Relaxed structures: I-42d CuBSe2(110) on C2/m Ga2O3(100)

2 cells of CuBSe2(110) on 4 of Ga2O3(100), with [1-1-1] along [010]; the film is strained by −0.3% and −1.6% in the plane and +0.7% along its normal. The learned potential PET-MAD placed the film on the substrate, for up to three pairs of terminations. DFT then relaxed up to 6 Å on each side of the interface, with the rest of the substrate held and the rest of the film rigid, and the same atoms of each slab alone.

The interface (20 B, 20 Cu, 64 Ga, 96 O and 40 Se atoms), relaxed in r2SCAN+rVV10:
240
Lattice="-6.0793 0 0 -3.0397 -11.6139 0 0 0 56" pbc="T T F"
O -7.601 -10.395 6.828
O -4.562 -10.395 6.828
O -7.599 -7.092 6.846
O -4.56 -7.092 6.846
O -4.562 -4.588 6.828
O -1.522 -4.588 6.828
O -4.56 -1.285 6.846
O -1.52 -1.285 6.846
Ga -6.081 -5.837 7.105
Ga -3.042 -5.837 7.105
Ga -6.081 -0.03 7.105
Ga -3.042 -0.03 7.105
Ga -7.6 -8.748 7.706
Ga -4.56 -8.748 7.706
Ga -4.56 -2.941 7.706
Ga -1.52 -2.941 7.706
O -6.08 -8.76 8.768
O -3.04 -8.76 8.768
O -6.08 -2.953 8.768
O -3.04 -2.953 8.768
O -6.079 -5.814 8.996
O -3.04 -5.814 8.996
O -6.079 -0.007 8.996
O -3.04 -0.007 8.996
Ga -7.599 -5.845 10.01
Ga -4.559 -5.845 10.01
Ga -4.559 -0.038 10.01
Ga -1.52 -0.038 10.01
Ga -6.081 -8.656 10.716
Ga -3.042 -8.656 10.716
Ga -6.081 -2.849 10.716
Ga -3.042 -2.849 10.716
O -7.6 -10.041 10.921
O -4.561 -10.041 10.921
O -7.601 -7.461 10.851
O -4.561 -7.461 10.851
O -4.561 -4.234 10.921
O -1.521 -4.234 10.921
O -4.561 -1.654 10.851
O -1.522 -1.654 10.851
O -6.079 -8.865 12.74
O -3.04 -8.865 12.74
O -6.079 -3.058 12.74
O -3.04 -3.058 12.74
O -6.079 -11.473 12.828
O -3.04 -11.473 12.828
O -6.079 -5.666 12.828
O -3.04 -5.666 12.828
Ga -7.599 -10.261 12.908
Ga -4.559 -10.261 12.908
Ga -4.559 -4.454 12.908
Ga -1.52 -4.454 12.908
Ga -6.079 -7.273 13.716
Ga -3.04 -7.273 13.716
Ga -6.079 -1.466 13.716
Ga -3.04 -1.466 13.716
O -7.599 -10.129 14.838
O -4.559 -10.129 14.838
O -7.599 -7.315 14.754
O -4.559 -7.315 14.754
O -4.559 -4.322 14.838
O -1.52 -4.322 14.838
O -4.559 -1.508 14.754
O -1.52 -1.508 14.754
Ga -6.079 -10.171 15.877
Ga -3.04 -10.171 15.877
Ga -6.079 -4.365 15.877
Ga -3.04 -4.365 15.877
Ga -7.599 -7.183 16.685
Ga -4.559 -7.183 16.685
Ga -4.559 -1.377 16.685
Ga -1.52 -1.377 16.685
O -6.079 -5.971 16.765
O -3.04 -5.971 16.765
O -6.079 -0.164 16.765
O -3.04 -0.164 16.765
O -6.079 -8.579 16.853
O -3.04 -8.579 16.853
O -6.079 -2.772 16.853
O -3.04 -2.772 16.853
O -7.599 -7.408 18.681
O -4.559 -7.408 18.681
O -4.559 -1.601 18.681
O -1.52 -1.601 18.681
O -7.599 -10.015 18.769
O -4.559 -10.015 18.769
Ga -6.079 -8.803 18.849
Ga -3.04 -8.803 18.849
O -4.559 -4.208 18.769
O -1.52 -4.208 18.769
Ga -6.079 -2.996 18.849
Ga -3.04 -2.996 18.849
Ga -7.599 -5.815 19.657
Ga -4.559 -5.815 19.657
Ga -4.559 -0.008 19.657
Ga -1.52 -0.008 19.657
O -6.079 -5.858 20.696
O -3.04 -5.858 20.696
O -6.079 -0.051 20.696
O -3.04 -0.051 20.696
O -6.079 -8.671 20.779
O -3.04 -8.671 20.779
O -6.079 -2.864 20.779
O -3.04 -2.864 20.779
Ga -7.599 -8.714 21.818
Ga -4.559 -8.714 21.818
Ga -4.559 -2.907 21.818
Ga -1.52 -2.907 21.818
Ga -6.079 -11.533 22.626
Ga -3.04 -11.533 22.626
Ga -6.079 -5.726 22.626
Ga -3.04 -5.726 22.626
O -7.599 -10.321 22.706
O -4.559 -10.321 22.706
O -4.559 -4.514 22.706
O -1.52 -4.514 22.706
O -7.599 -7.122 22.794
O -4.559 -7.122 22.794
O -4.559 -1.315 22.794
O -1.52 -1.315 22.794
O -6.078 -5.95 24.613
O -3.04 -5.947 24.616
O -6.08 -0.14 24.613
O -3.04 -0.142 24.617
O -6.076 -8.529 24.69
O -3.037 -8.528 24.686
O -6.082 -2.723 24.678
O -3.044 -2.72 24.694
Ga -7.596 -7.332 24.804
Ga -4.557 -7.332 24.805
Ga -4.565 -1.524 24.803
Ga -1.52 -1.526 24.803
Ga -6.076 -10.144 25.531
Ga -3.035 -10.143 25.528
Ga -6.08 -4.336 25.521
Ga -3.046 -4.337 25.534
O -7.597 -10.177 26.545
O -4.554 -10.176 26.545
O -4.568 -4.373 26.548
O -1.518 -4.368 26.538
O -7.592 -7.228 26.752
O -4.552 -7.229 26.755
O -4.578 -1.42 26.75
O -1.515 -1.421 26.751
Ga -6.072 -7.245 27.81
Ga -3.031 -7.236 27.809
Ga -6.086 -1.433 27.825
Ga -3.047 -1.431 27.785
Ga -7.59 -10.152 28.438
Ga -4.557 -10.156 28.435
Ga -4.567 -4.35 28.442
Ga -1.521 -4.346 28.425
O -3.053 -3.091 28.629
O -6.082 -11.401 28.66
O -3.04 -11.407 28.718
O -6.071 -8.893 28.677
O -3.023 -8.9 28.654
O -6.083 -5.603 28.694
O -3.03 -5.59 28.686
O -6.089 -3.086 28.69
Se -4.126 -7.591 31.213
Se -2.516 -1.742 31.259
Se -7.371 -10.623 31.9
Se -5.832 -4.814 31.892
Cu -3.436 -9.609 32.119
Cu -1.889 -3.795 32.126
B -5.502 -6.807 32.309
B -3.946 -0.995 32.31
Cu -3.273 -6.968 33.332
Cu -1.714 -1.144 33.389
Se -6.916 -7.664 33.462
Se -5.366 -1.864 33.453
B -6.733 -9.716 33.644
B -5.203 -3.917 33.641
Se -4.77 -10.394 33.863
Se -3.241 -4.603 33.852
Se -7.789 -10.374 35.335
Se -6.261 -4.568 35.334
B -3.695 -9.807 35.529
Cu -5.985 -6.9 35.529
B -2.17 -4.009 35.525
Cu -4.465 -1.092 35.53
Se -3.777 -7.741 35.654
Se -2.258 -1.94 35.658
Se -4.551 -10.641 37.215
Se -3.031 -4.834 37.215
Cu -6.752 -9.808 37.376
B -2.949 -6.89 37.39
Cu -5.232 -4.001 37.376
B -1.429 -1.083 37.39
Se -7.041 -7.478 37.568
Se -5.521 -1.671 37.568
Se -4.001 -7.484 39.085
Se -2.481 -1.677 39.085
Cu -3.704 -9.815 39.275
B -5.986 -6.893 39.264
Cu -2.184 -4.008 39.275
B -4.466 -1.086 39.264
Se -7.585 -10.644 39.438
Se -6.065 -4.837 39.438
Se -6.831 -7.737 40.969
Se -5.311 -1.93 40.969
B -6.749 -9.793 41.145
Cu -2.953 -6.905 41.131
B -5.229 -3.986 41.145
Cu -1.433 -1.098 41.131
Se -4.762 -10.381 41.322
Se -3.242 -4.574 41.322
Se -7.8 -10.388 42.839
Se -6.281 -4.581 42.839
B -3.706 -9.797 43.019
Cu -5.984 -6.912 43.03
B -2.186 -3.99 43.019
Cu -4.464 -1.105 43.03
Se -3.785 -7.74 43.193
Se -2.265 -1.933 43.193
Se -4.547 -10.648 44.753
Se -3.027 -4.841 44.753
Cu -6.745 -9.778 44.857
B -2.937 -6.905 44.882
Cu -5.225 -3.971 44.857
B -1.417 -1.098 44.882
Se -7.024 -7.451 45.069
Se -5.504 -1.644 45.069
Se -3.994 -7.507 46.556
Se -2.474 -1.7 46.556
B -5.947 -6.813 46.766
B -4.427 -1.006 46.766
Se -7.622 -10.555 46.943
Se -6.102 -4.748 46.943
Cu -3.949 -9.882 47.019
Cu -2.429 -4.075 47.019
B -6.288 -9.667 48.163
Cu -2.668 -6.599 48.225
B -4.769 -3.86 48.163
Cu -1.148 -0.792 48.225
Se -6.635 -7.675 48.506
Se -5.115 -1.868 48.506
Se -4.834 -10.402 49.187
Se -3.315 -4.595 49.187

The strained slab of I-42d CuBSe2(110) alone (20 B, 20 Cu and 40 Se atoms), relaxed in r2SCAN+rVV10:
80
Lattice="-6.0793 0 0 -3.0397 -11.6139 0 0 0 32" pbc="T T F"
Se -4.105 -7.54 6.983
Se -2.584 -1.733 6.983
Se -7.376 -10.602 7.711
Se -5.857 -4.795 7.711
Cu -3.429 -9.534 7.96
Cu -1.908 -3.727 7.961
B -5.497 -6.788 8.093
B -3.977 -0.981 8.094
Cu -3.25 -6.973 9.128
Cu -1.729 -1.165 9.129
Se -6.894 -7.662 9.262
Se -5.374 -1.855 9.263
B -6.729 -9.718 9.451
B -5.209 -3.911 9.451
Se -4.768 -10.406 9.655
Se -3.248 -4.599 9.655
Se -7.787 -10.372 11.141
Se -6.268 -4.565 11.141
B -3.697 -9.815 11.326
Cu -5.983 -6.895 11.336
B -2.178 -4.008 11.326
Cu -4.463 -1.087 11.337
Se -3.778 -7.745 11.45
Se -2.259 -1.938 11.45
Se -4.555 -10.643 13.015
Se -3.035 -4.836 13.015
Cu -6.756 -9.81 13.177
B -2.953 -6.892 13.191
Cu -5.236 -4.003 13.177
B -1.433 -1.085 13.191
Se -7.045 -7.48 13.368
Se -5.526 -1.673 13.368
Se -4.005 -7.487 14.885
Se -2.485 -1.68 14.885
Cu -3.708 -9.818 15.076
B -5.99 -6.896 15.065
Cu -2.188 -4.011 15.076
B -4.47 -1.089 15.065
Se -7.589 -10.646 15.239
Se -6.069 -4.839 15.239
Se -6.835 -7.74 16.77
Se -5.315 -1.933 16.77
B -6.752 -9.796 16.945
Cu -2.957 -6.907 16.931
B -5.233 -3.989 16.945
Cu -1.437 -1.1 16.931
Se -4.766 -10.384 17.123
Se -3.246 -4.577 17.123
Se -7.804 -10.39 18.64
Se -6.285 -4.583 18.64
B -3.71 -9.799 18.82
Cu -5.988 -6.914 18.831
B -2.19 -3.992 18.82
Cu -4.468 -1.107 18.831
Se -3.789 -7.742 18.994
Se -2.269 -1.936 18.994
Se -4.551 -10.65 20.554
Se -3.031 -4.843 20.554
Cu -6.749 -9.781 20.658
B -2.941 -6.907 20.683
Cu -5.229 -3.974 20.658
B -1.421 -1.101 20.683
Se -7.028 -7.453 20.87
Se -5.508 -1.646 20.87
Se -3.998 -7.51 22.357
Se -2.478 -1.703 22.357
B -5.951 -6.815 22.566
B -4.431 -1.008 22.566
Se -7.626 -10.557 22.744
Se -6.106 -4.75 22.744
Cu -3.953 -9.884 22.819
Cu -2.433 -4.077 22.819
B -6.293 -9.67 23.963
Cu -2.672 -6.601 24.026
B -4.773 -3.863 23.963
Cu -1.152 -0.794 24.026
Se -6.639 -7.677 24.306
Se -5.119 -1.87 24.306
Se -4.838 -10.404 24.988
Se -3.319 -4.597 24.988
